Relaxed structures from a DFT study of interstitial H in amorphous InGaZnO4 of low density (5.24 g/cm³)

They can include metastable forms and reference structures, such as a clean host or a free molecule. Learned potentials proposed many of the starting structures, and made any amorphous part.

A periodic cell (24 Ga, 1 H, 24 In, 96 O and 24 Zn atoms, charge -1), relaxed in HSE06:
169
Lattice="13.4297 0 0 0 13.4297 0 0 0 13.4297" pbc="T T T"
O 4.243 2.087 0.036
In 11.545 0.245 0.052
Zn 4.122 6.309 0.236
O 8.881 9.747 0.228
O 5.461 10.021 0.27
H 6.404 7.393 0.402
O 7.067 1.647 0.493
O 12.511 2.404 0.764
O 11.332 7.963 0.77
O 10.012 1.472 1.015
Ga 9.634 11.221 1.135
O 2.016 0.139 1.249
O 8.498 6.335 1.221
O 1.896 3.082 1.33
In 9.421 8.08 1.458
In 13.218 8.126 1.738
Ga 4.812 10.875 1.681
O 5.081 12.779 1.657
O 12.584 13.174 1.734
O 7.628 3.962 1.845
O 3.671 5.358 1.801
In 0.57 1.378 2.004
Ga 6.64 2.508 2.123
Ga 3.521 3.525 2.129
O 8.533 12.259 2.144
O 3.131 10.695 2.239
In 11.147 2.802 2.319
O 10.744 10.559 2.411
Zn 9.311 0.488 2.544
O 1.666 7.71 2.527
Zn 2.952 12.63 2.564
Zn 8.799 5.148 2.772
Zn 12.439 11.566 2.833
O 5.009 2.753 2.87
O 10.749 4.688 2.93
O 6.21 10.671 2.876
O 0.041 9.85 2.985
In 6.656 12.743 3.03
O 7.549 1.235 3.107
Zn 2.072 9.482 3.25
In 2.38 5.992 3.354
O 12.105 7.301 3.373
O 8.78 8.424 3.389
O 12.764 2.284 3.627
O 0.428 4.965 3.625
O 1.744 1.555 3.846
O 10.219 1.493 3.909
O 2.905 3.955 3.916
Ga 12.088 5.537 3.893
Zn 9.702 10.104 3.938
Ga 1.119 3.287 4.213
Ga 6.616 9.753 4.355
O 3.041 12.569 4.446
O 12.234 12.654 4.542
O 8.089 5.519 4.589
O 6.258 7.994 4.56
Ga 11.843 1.003 4.7
Ga 8.005 7.327 4.694
In 12.697 8.701 4.758
Zn 4.567 3.218 4.889
Zn 8.126 1.299 4.962
O 3.386 6.555 5.057
O 2.931 9.333 5.129
O 8.126 10.617 5.089
O 6.657 13.132 5.077
Ga 2.601 0.707 5.248
Zn 4.508 8.122 5.445
O 11.037 9.811 5.373
Zn 3.619 11.144 5.524
O 6.667 2.58 5.584
O 4.172 1.509 5.739
O 11.888 5.524 5.721
O 5.478 10.466 5.685
O 0.345 10.175 5.845
O 1.004 3.592 6.011
O 0.536 7.526 6.005
In 7.594 4.279 6.221
In 12.215 11.485 6.245
Ga 6.83 11.644 6.232
O 8.744 7.93 6.25
Ga 1.626 9.008 6.435
Ga 5.788 1.029 6.469
O 11.872 1.451 6.5
O 4.689 4.347 6.641
In 0.359 5.492 6.586
O 1.525 0.738 6.729
O 8.645 0.751 6.686
Ga 3.592 5.803 6.698
In 9.472 9.861 6.841
O 9.441 3.715 6.939
Zn 10.065 1.945 7.193
Zn 10.967 4.781 7.253
O 10.416 11.691 7.31
In 0.197 2.303 7.363
O 4.604 7.325 7.361
O 3.07 11.617 7.409
O 5.842 12.76 7.385
O 2.095 5.7 7.748
O 7.226 5.654 7.731
O 7.835 10.958 7.759
O 13.065 11.988 8.048
O 12.743 4.176 8.118
In 8.896 6.964 8.062
O 5.744 1.793 8.218
O 2.121 8.861 8.163
In 1.516 12.742 8.239
In 8.919 12.819 8.178
Zn 4.832 3.456 8.327
Ga 4.655 11.692 8.274
Ga 6.019 6.857 8.413
Zn 12.012 0.022 8.535
O 9.987 8.789 8.554
O 10.509 5.967 8.812
Zn 1.398 7.181 8.839
O 5.289 10.053 8.784
O 10.36 0.823 8.933
O 0.139 1.155 9.062
O 7.384 7.957 9.107
In 3.799 8.713 9.376
O 13.112 6.843 9.509
In 11.348 7.812 9.634
In 7.25 9.993 9.592
Ga 5.9 0.683 9.663
O 7.536 13.215 9.687
O 4.577 12.747 9.785
O 4.431 3.971 10.058
In 12.492 4.921 10.066
O 5.159 6.966 10.05
O 1.744 12.613 10.315
O 2.535 7.277 10.413
Zn 3.699 5.675 10.539
Zn 10.541 1.681 10.622
O 10.949 3.609 10.836
O 8.758 11.046 10.751
Zn 0.633 0.769 10.876
Ga 3.337 12.042 11.002
O 3.568 10.176 11.053
Zn 6.844 7.218 11.19
O 5.882 1.46 11.295
Ga 8.247 12.79 11.337
O 11.376 8.955 11.372
O 6.407 9.183 11.445
O 8.252 5.916 11.487
Ga 9.796 4.947 11.559
O 11.25 6.174 11.556
O 12.177 1.026 11.677
O 0.199 4.222 11.67
O 9.191 0.891 11.82
Zn 10.181 10.337 11.876
In 5.311 3.421 11.973
O 1.677 1.73 12.147
Zn 1.854 7.71 12.151
Zn 12.395 2.931 12.343
Ga 4.634 9.264 12.281
O 3.381 4.984 12.364
Ga 11.918 7.605 12.523
O 7.068 12.3 12.618
O 3.772 12.838 12.568
In 1.864 3.714 12.769
O 9.152 3.77 12.87
Zn 7.193 10.378 12.886
O 3.529 8.018 12.982
In 5.641 0.323 13.115
O 0.243 7.699 13.085
O 10.489 11.906 13.081
Ga 8.705 2.029 13.207
O 6.05 6.781 13.179
Ga 2.851 0.879 13.254
In 7.373 4.987 13.382

A periodic cell (24 Ga, 24 In, 96 O and 24 Zn atoms), relaxed in r2SCAN:
168
Lattice="13.4297 0 0 0 13.4297 0 0 0 13.4297" pbc="T T T"
In 11.456 0.312 0.019
Ga 2.745 0.955 0.007
O 8.891 9.788 0.234
O 4.201 2.132 0.268
O 5.44 10.155 0.264
O 7.049 1.799 0.367
O 12.491 2.422 0.814
O 11.411 7.997 0.789
O 9.959 1.626 0.996
Ga 9.599 11.283 1.143
O 1.827 13.401 1.226
O 1.849 2.723 1.329
O 3.174 5.094 1.299
O 8.747 6.503 1.455
O 7.97 3.972 1.681
In 9.589 8.312 1.666
Ga 4.825 10.924 1.737
O 5.048 12.843 1.704
In 13.251 8.119 1.791
O 12.353 13.151 1.795
Ga 6.792 2.646 2.032
Ga 3.565 3.307 1.958
In 0.431 1.23 2.12
O 8.562 12.296 2.231
O 3.131 10.665 2.251
In 11.121 2.844 2.375
O 10.664 10.428 2.395
Zn 9.289 0.571 2.486
O 1.715 7.711 2.518
Zn 2.854 12.575 2.573
O 5.191 3.051 2.796
Zn 8.856 5.193 2.901
O 6.241 10.734 2.912
Zn 12.369 11.515 2.867
O 0.04 9.864 3.029
O 7.533 1.308 3.07
O 10.762 4.702 3.067
In 6.636 12.819 3.075
In 2.344 5.893 3.2
Zn 2.086 9.465 3.298
O 12.104 7.308 3.438
O 0.398 4.909 3.547
O 8.739 8.549 3.546
O 12.714 2.239 3.687
O 2.921 3.877 3.726
O 1.714 1.5 3.884
O 10.143 1.503 3.968
Ga 12.11 5.548 3.997
Zn 9.7 10.24 4.047
Ga 1.138 3.267 4.203
Ga 6.672 9.784 4.38
O 3.103 12.576 4.438
O 6.251 8.027 4.548
O 8.04 5.531 4.633
O 12.132 12.609 4.571
Ga 11.768 0.97 4.752
Zn 4.643 3.253 4.753
Ga 7.984 7.347 4.764
In 12.707 8.72 4.826
O 3.376 6.505 4.884
Zn 8.24 1.326 4.963
O 2.953 9.354 5.135
O 6.695 13.178 5.126
O 8.153 10.671 5.19
Ga 2.662 0.709 5.263
Zn 4.48 8.093 5.318
O 11.032 9.816 5.444
Zn 3.685 11.156 5.524
O 6.752 2.55 5.566
O 4.234 1.563 5.687
O 5.526 10.514 5.715
O 11.884 5.542 5.837
O 0.37 10.226 5.877
O 1.048 3.659 5.993
O 0.597 7.561 6.033
In 7.564 4.274 6.272
In 12.209 11.493 6.334
Ga 6.877 11.673 6.298
Ga 5.852 1.027 6.434
O 4.713 4.367 6.442
O 8.695 7.874 6.365
O 11.883 1.432 6.543
Ga 1.662 9.071 6.468
Ga 3.577 5.811 6.565
O 8.698 0.681 6.711
In 0.354 5.546 6.714
O 1.611 0.766 6.758
In 9.467 9.792 6.944
O 9.441 3.699 6.98
Zn 10.063 1.927 7.244
O 4.593 7.316 7.185
In 0.252 2.306 7.33
Zn 10.978 4.709 7.372
O 3.097 11.642 7.396
O 10.445 11.594 7.47
O 5.878 12.774 7.464
O 7.151 5.594 7.809
O 2.172 5.759 7.758
O 7.835 10.939 7.859
Zn 4.642 3.331 8.025
O 13.114 12.044 8.101
O 5.753 1.803 8.192
O 12.765 4.113 8.152
In 8.824 6.876 8.193
O 2.132 8.948 8.212
Ga 5.931 6.884 8.325
Ga 4.67 11.65 8.29
In 1.578 12.781 8.296
In 8.959 12.79 8.269
Zn 12.087 0.079 8.612
O 9.967 8.644 8.639
Zn 1.365 7.285 8.803
O 5.261 10.009 8.836
O 10.41 0.832 8.979
O 0.222 1.222 9.097
O 10.288 5.715 9.121
O 13.018 6.722 9.063
O 7.275 7.919 9.13
In 3.751 8.727 9.504
Ga 5.91 0.641 9.613
O 3.852 3.811 9.632
In 11.343 7.711 9.745
In 7.221 9.943 9.668
O 4.627 12.676 9.836
O 7.599 13.326 9.789
O 4.996 6.894 9.932
In 12.725 4.889 10.102
Zn 3.512 5.61 10.271
O 2.392 7.262 10.45
O 1.807 12.708 10.383
Zn 10.663 1.712 10.638
O 11.137 3.612 10.842
O 8.734 11.032 10.815
Zn 0.778 0.927 10.917
Ga 9.873 5.07 11.077
Ga 3.369 12.072 11.099
O 5.613 1.482 11.237
Zn 6.709 7.08 11.193
O 3.535 10.181 11.183
O 11.466 6.242 11.449
O 11.459 8.997 11.404
Ga 8.329 12.802 11.421
In 4.09 2.831 11.453
O 8.539 6.279 11.454
O 6.387 9.097 11.511
O 12.332 1.095 11.722
O 9.331 0.904 11.872
O 0.217 4.345 11.886
Zn 10.16 10.28 11.924
O 2.072 1.968 11.991
O 3.391 4.744 12.08
Zn 1.957 7.688 12.27
Zn 12.356 3.018 12.427
O 9.026 3.848 12.422
Ga 4.66 9.236 12.358
Ga 12.005 7.642 12.554
O 3.743 12.976 12.636
O 7.098 12.361 12.682
O 6.094 6.026 12.76
Zn 7.196 10.388 12.902
O 3.708 7.821 12.958
Ga 8.707 2.184 13.11
In 1.766 4.013 13.148
O 0.329 7.659 13.139
O 10.429 11.948 13.068
In 5.637 0.371 13.172
In 7.905 5.368 13.403
Zn 4.329 6.004 13.396
